Relaxed structures: P42/mnm IrO2(100) on P63/mmc ZrNi3(10-10)

5 cells of IrO2(100) on 3 of ZrNi3(10-10), with [010] along [0001]; the film is strained by −0.3% and −4.6% in the plane and +3.7% along its normal. The learned potential PET-MAD placed the film on the substrate, for up to three pairs of terminations. DFT then relaxed up to 6 Å on each side of the interface, with the rest of the substrate held and the rest of the film rigid, and the same atoms of each slab alone.

The interface (30 Ir, 54 Ni, 60 O and 18 Zr atoms), relaxed in r2SCAN+rVV10:
162
Lattice="4.2634 0 0 0 15.7448 0 0 0 40.32" pbc="T T F"
Zr 1.069 2.626 6.924
Zr 1.069 7.874 6.924
Zr 1.069 13.122 6.924
Ni 1.065 0 7.088
Ni 1.065 5.248 7.088
Ni 1.065 10.497 7.088
Ni 3.2 1.2 7.639
Ni 3.198 4.05 7.64
Ni 3.2 6.449 7.639
Ni 3.198 9.299 7.64
Ni 3.2 11.697 7.639
Ni 3.198 14.547 7.64
Ni 1.068 1.252 9.108
Ni 1.068 3.999 9.107
Ni 1.068 6.501 9.108
Ni 1.068 9.247 9.107
Ni 1.068 11.749 9.108
Ni 1.068 14.496 9.107
Ni 3.198 0.001 9.812
Zr 3.199 2.626 9.838
Ni 3.198 5.249 9.812
Zr 3.199 7.874 9.838
Ni 3.198 10.498 9.812
Zr 3.199 13.122 9.838
Zr 1.066 0 11.418
Zr 1.066 5.248 11.418
Zr 1.066 10.497 11.418
Ni 1.066 2.625 11.495
Ni 1.066 7.873 11.495
Ni 1.066 13.122 11.495
Ni 3.198 1.4 12.201
Ni 3.198 3.848 12.201
Ni 3.198 6.648 12.201
Ni 3.198 9.097 12.201
Ni 3.198 11.896 12.201
Ni 3.198 14.345 12.201
Ni 1.066 1.4 13.614
Ni 1.066 3.848 13.614
Ni 1.066 6.648 13.614
Ni 1.066 9.097 13.614
Ni 1.066 11.896 13.614
Ni 1.066 14.345 13.614
Ni 3.192 2.624 14.315
Ni 3.205 7.873 14.309
Ni 3.192 13.121 14.315
Zr 3.204 5.245 14.412
Zr 3.204 10.5 14.412
Zr 3.188 0 14.452
Zr 1.052 2.602 15.95
Zr 1.082 7.873 15.944
Ni 1.028 0.001 16.013
Ni 1.076 5.26 16.013
Ni 1.076 10.486 16.013
Zr 1.052 13.144 15.95
Ni 3.191 4.019 16.721
Ni 3.223 6.488 16.724
Ni 3.222 9.259 16.724
Ni 3.19 11.728 16.721
Ni 3.162 1.231 16.834
Ni 3.162 14.516 16.835
Ni 1.061 4.077 18.049
Ni 1.06 11.67 18.049
Ni 1.007 1.168 18.116
Ni 1.007 14.581 18.116
Ni 1.192 6.488 18.16
Ni 1.192 9.259 18.161
Ni 3.169 5.252 18.807
Ni 3.169 10.496 18.807
Ni 3.056 0.002 19.007
Zr 3.423 7.874 19.036
Zr 3.035 2.769 19.217
Zr 3.034 12.98 19.217
O 0.687 3.182 19.767
O 0.686 12.569 19.766
O 0.281 6.24 19.928
O 0.281 9.51 19.928
O 0.152 0.003 20.279
Ir 1.384 1.484 20.745
Ir 1.488 4.766 20.709
Ir 1.35 7.876 20.686
Ir 1.488 10.985 20.709
Ir 1.384 14.267 20.745
O 2.532 3.127 21.365
O 2.531 12.624 21.365
O 2.271 6.347 21.59
O 2.27 9.405 21.591
O 2.139 0.003 21.765
O 0.189 4.73 22.333
O 0.189 11.022 22.333
O 0.193 1.614 22.406
O 0.181 7.876 22.416
O 0.193 14.138 22.406
Ir 3.537 3.165 23.129
Ir 3.502 6.307 23.126
Ir 3.502 9.445 23.127
Ir 3.538 12.587 23.129
Ir 3.51 0.004 23.159
O 2.609 4.726 23.941
O 2.609 11.026 23.941
O 2.63 1.595 23.965
O 2.615 7.876 23.961
O 2.631 14.157 23.965
O 0.509 0.004 24.623
O 0.48 6.296 24.625
O 0.48 9.456 24.625
O 0.468 3.161 24.662
O 0.468 12.592 24.662
Ir 1.372 4.728 25.448
Ir 1.363 7.876 25.449
Ir 1.372 11.023 25.448
Ir 1.373 1.581 25.452
Ir 1.373 14.171 25.452
O 2.24 0.004 26.291
O 2.24 3.152 26.291
O 2.24 6.301 26.291
O 2.24 9.45 26.291
O 2.24 12.599 26.291
O 0.108 1.579 26.937
O 0.108 4.728 26.937
O 0.108 7.877 26.937
O 0.108 11.026 26.937
O 0.108 14.175 26.937
Ir 3.5 0.009 27.774
Ir 3.5 3.158 27.774
Ir 3.5 6.307 27.774
Ir 3.5 9.456 27.774
Ir 3.5 12.605 27.774
O 2.623 1.582 28.614
O 2.623 4.731 28.614
O 2.623 7.88 28.614
O 2.623 11.029 28.614
O 2.623 14.178 28.614
O 0.492 0.008 29.271
O 0.492 3.157 29.271
O 0.492 6.306 29.271
O 0.492 9.455 29.271
O 0.492 12.604 29.271
Ir 1.376 1.583 30.111
Ir 1.376 4.732 30.111
Ir 1.376 7.881 30.111
Ir 1.376 11.03 30.111
Ir 1.376 14.179 30.111
O 2.31 0.009 30.903
O 2.31 3.158 30.903
O 2.31 6.307 30.903
O 2.31 9.456 30.903
O 2.31 12.605 30.903
O 0.128 1.582 31.597
O 0.128 4.731 31.597
O 0.128 7.88 31.597
O 0.128 11.029 31.597
O 0.128 14.178 31.597
Ir 3.462 0.008 32.441
Ir 3.462 3.157 32.441
Ir 3.462 6.306 32.441
Ir 3.462 9.455 32.441
Ir 3.462 12.604 32.441
O 2.899 1.582 33.428
O 2.899 4.731 33.428
O 2.899 7.88 33.428
O 2.899 11.029 33.428
O 2.899 14.178 33.428

The strained slab of P42/mnm IrO2(100) alone (30 Ir and 60 O atoms), relaxed in r2SCAN+rVV10:
90
Lattice="4.2634 0 0 0 15.7448 0 0 0 26.88" pbc="T T F"
O 0.638 0.006 6.727
O 0.637 3.155 6.726
O 0.638 6.304 6.726
O 0.638 9.453 6.727
O 0.637 12.602 6.726
Ir 1.349 1.581 7.622
Ir 1.349 4.729 7.622
Ir 1.349 7.878 7.622
Ir 1.349 11.028 7.622
Ir 1.349 14.176 7.622
O 2.292 0.006 8.433
O 2.293 3.155 8.433
O 2.293 6.304 8.433
O 2.292 9.453 8.433
O 2.293 12.602 8.433
O 0.208 1.581 9.19
O 0.208 4.73 9.19
O 0.208 7.879 9.19
O 0.208 11.028 9.19
O 0.208 14.177 9.19
Ir 3.509 0.007 9.94
Ir 3.509 3.156 9.94
Ir 3.509 6.304 9.94
Ir 3.509 9.453 9.94
Ir 3.509 12.603 9.94
O 2.625 1.581 10.778
O 2.625 4.73 10.778
O 2.625 7.879 10.778
O 2.625 11.028 10.778
O 2.625 14.177 10.778
O 0.499 0.007 11.451
O 0.499 3.156 11.451
O 0.499 6.305 11.451
O 0.498 9.454 11.451
O 0.499 12.602 11.451
Ir 1.376 1.581 12.28
Ir 1.376 4.73 12.28
Ir 1.376 7.879 12.28
Ir 1.376 11.028 12.28
Ir 1.376 14.177 12.28
O 2.247 0.006 13.118
O 2.247 3.155 13.118
O 2.247 6.304 13.118
O 2.247 9.453 13.118
O 2.247 12.602 13.118
O 0.115 1.582 13.764
O 0.115 4.731 13.764
O 0.115 7.88 13.764
O 0.115 11.029 13.764
O 0.115 14.178 13.764
Ir 3.507 0.012 14.601
Ir 3.507 3.161 14.601
Ir 3.507 6.31 14.601
Ir 3.507 9.459 14.601
Ir 3.507 12.608 14.601
O 2.63 1.585 15.441
O 2.63 4.734 15.441
O 2.63 7.883 15.441
O 2.63 11.032 15.441
O 2.63 14.181 15.441
O 0.499 0.011 16.098
O 0.499 3.16 16.098
O 0.499 6.309 16.098
O 0.499 9.458 16.098
O 0.499 12.607 16.098
Ir 1.383 1.586 16.938
Ir 1.383 4.735 16.938
Ir 1.383 7.884 16.938
Ir 1.383 11.033 16.938
Ir 1.383 14.182 16.938
O 2.317 0.012 17.73
O 2.317 3.161 17.73
O 2.317 6.31 17.73
O 2.317 9.459 17.73
O 2.317 12.607 17.73
O 0.135 1.585 18.424
O 0.135 4.734 18.424
O 0.135 7.883 18.424
O 0.135 11.032 18.424
O 0.135 14.181 18.424
Ir 3.469 0.011 19.268
Ir 3.469 3.16 19.268
Ir 3.469 6.309 19.268
Ir 3.469 9.458 19.268
Ir 3.469 12.607 19.268
O 2.906 1.585 20.255
O 2.906 4.734 20.255
O 2.906 7.883 20.255
O 2.906 11.032 20.255
O 2.906 14.181 20.255

The interface (30 Ir, 54 Ni, 60 O and 18 Zr atoms), relaxed in r2SCAN+rVV10:
162
Lattice="4.2634 0 0 0 15.7448 0 0 0 40.32" pbc="T T F"
Ni 1.067 1.227 6.887
Ni 1.065 4.02 6.888
Ni 1.067 6.475 6.887
Ni 1.065 9.268 6.888
Ni 1.067 11.723 6.887
Ni 1.065 14.516 6.888
Ni 3.196 0 7.496
Ni 3.196 5.249 7.496
Ni 3.196 10.497 7.496
Zr 3.199 2.625 7.592
Zr 3.199 7.873 7.592
Zr 3.199 13.121 7.592
Zr 1.065 0 9.085
Zr 1.065 5.248 9.085
Zr 1.065 10.497 9.085
Ni 1.066 2.625 9.217
Ni 1.066 7.873 9.217
Ni 1.066 13.121 9.217
Ni 3.197 1.412 9.919
Ni 3.197 3.836 9.918
Ni 3.197 6.66 9.919
Ni 3.197 9.085 9.918
Ni 3.197 11.909 9.919
Ni 3.197 14.333 9.918
Ni 1.066 1.402 11.33
Ni 1.065 3.847 11.331
Ni 1.066 6.651 11.33
Ni 1.065 9.096 11.331
Ni 1.066 11.899 11.33
Ni 1.065 14.344 11.331
Ni 3.198 2.624 12.034
Ni 3.198 7.872 12.034
Ni 3.198 13.121 12.034
Zr 3.198 0 12.135
Zr 3.198 5.248 12.135
Zr 3.198 10.497 12.135
Zr 1.066 2.624 13.65
Zr 1.066 7.872 13.65
Zr 1.066 13.121 13.65
Ni 1.066 0 13.751
Ni 1.066 5.248 13.751
Ni 1.066 10.497 13.751
Ni 3.195 9.273 14.441
Ni 3.195 11.72 14.441
Ni 3.2 1.214 14.457
Ni 3.2 4.034 14.457
Ni 3.192 6.469 14.455
Ni 3.193 14.524 14.455
Ni 1.071 1.215 15.87
Ni 1.07 4.034 15.87
Ni 1.048 6.47 15.866
Ni 1.062 9.263 15.86
Ni 1.062 11.73 15.86
Ni 1.048 14.523 15.865
Ni 3.235 10.497 16.535
Ni 3.184 5.259 16.582
Ni 3.185 15.734 16.582
Zr 3.236 2.624 16.68
Zr 3.159 7.877 16.665
Zr 3.158 13.116 16.665
Ni 1.237 2.624 18.143
Zr 1.052 0.046 18.24
Zr 1.051 5.202 18.241
Zr 1.114 10.496 18.181
Ni 1.024 7.863 18.293
Ni 1.022 13.128 18.293
Ni 3.119 9.169 18.937
Ni 3.119 11.824 18.936
Ni 3.139 1.379 19.041
Ni 3.138 3.869 19.041
Ni 3.176 6.668 19.009
Ni 3.176 14.324 19.008
O 0.452 7.268 20.034
O 0.45 13.716 20.035
O 0.469 1.022 20.058
O 0.47 4.218 20.058
O 0.296 10.49 20.069
Ir 1.533 2.619 20.755
Ir 1.539 5.779 20.838
Ir 1.437 8.913 20.792
Ir 1.436 12.071 20.791
Ir 1.537 15.204 20.837
O 2.406 1.051 21.639
O 2.406 4.188 21.639
O 2.381 7.375 21.638
O 2.303 10.492 21.635
O 2.38 13.609 21.638
O 0.251 2.619 22.367
O 0.23 5.771 22.395
O 0.193 8.928 22.402
O 0.193 12.056 22.402
O 0.229 15.213 22.396
Ir 3.586 1.052 23.16
Ir 3.587 4.187 23.16
Ir 3.56 7.349 23.173
Ir 3.528 10.492 23.16
Ir 3.56 13.634 23.173
O 2.699 2.62 23.997
O 2.683 5.76 23.993
O 2.662 8.914 23.999
O 2.661 12.069 23.999
O 2.683 15.223 23.993
O 0.555 1.045 24.656
O 0.555 4.193 24.656
O 0.539 7.339 24.664
O 0.522 10.492 24.659
O 0.539 13.645 24.664
Ir 1.428 2.619 25.487
Ir 1.423 5.766 25.489
Ir 1.412 8.916 25.49
Ir 1.412 12.067 25.49
Ir 1.423 15.217 25.489
O 2.289 1.045 26.33
O 2.289 4.194 26.33
O 2.289 7.343 26.33
O 2.289 10.492 26.33
O 2.289 13.641 26.33
O 0.157 2.62 26.976
O 0.157 5.769 26.976
O 0.157 8.918 26.976
O 0.157 12.067 26.976
O 0.157 15.216 26.976
Ir 3.549 1.05 27.813
Ir 3.549 4.199 27.813
Ir 3.549 7.348 27.813
Ir 3.549 10.497 27.813
Ir 3.549 13.646 27.813
O 2.671 2.623 28.653
O 2.671 5.772 28.653
O 2.671 8.921 28.653
O 2.671 12.07 28.653
O 2.671 15.219 28.653
O 0.54 1.049 29.31
O 0.54 4.198 29.31
O 0.54 7.347 29.31
O 0.54 10.496 29.31
O 0.54 13.645 29.31
Ir 1.425 2.624 30.15
Ir 1.425 5.773 30.15
Ir 1.425 8.922 30.15
Ir 1.425 12.071 30.15
Ir 1.425 15.22 30.15
O 2.358 1.05 30.942
O 2.358 4.199 30.942
O 2.358 7.348 30.942
O 2.358 10.497 30.942
O 2.358 13.646 30.942
O 0.177 2.623 31.636
O 0.177 5.772 31.636
O 0.177 8.921 31.636
O 0.177 12.07 31.636
O 0.177 15.219 31.636
Ir 3.511 1.049 32.48
Ir 3.511 4.198 32.48
Ir 3.511 7.347 32.48
Ir 3.511 10.496 32.48
Ir 3.511 13.645 32.48
O 2.948 2.624 33.467
O 2.948 5.773 33.467
O 2.948 8.922 33.467
O 2.948 12.07 33.467
O 2.948 15.219 33.467
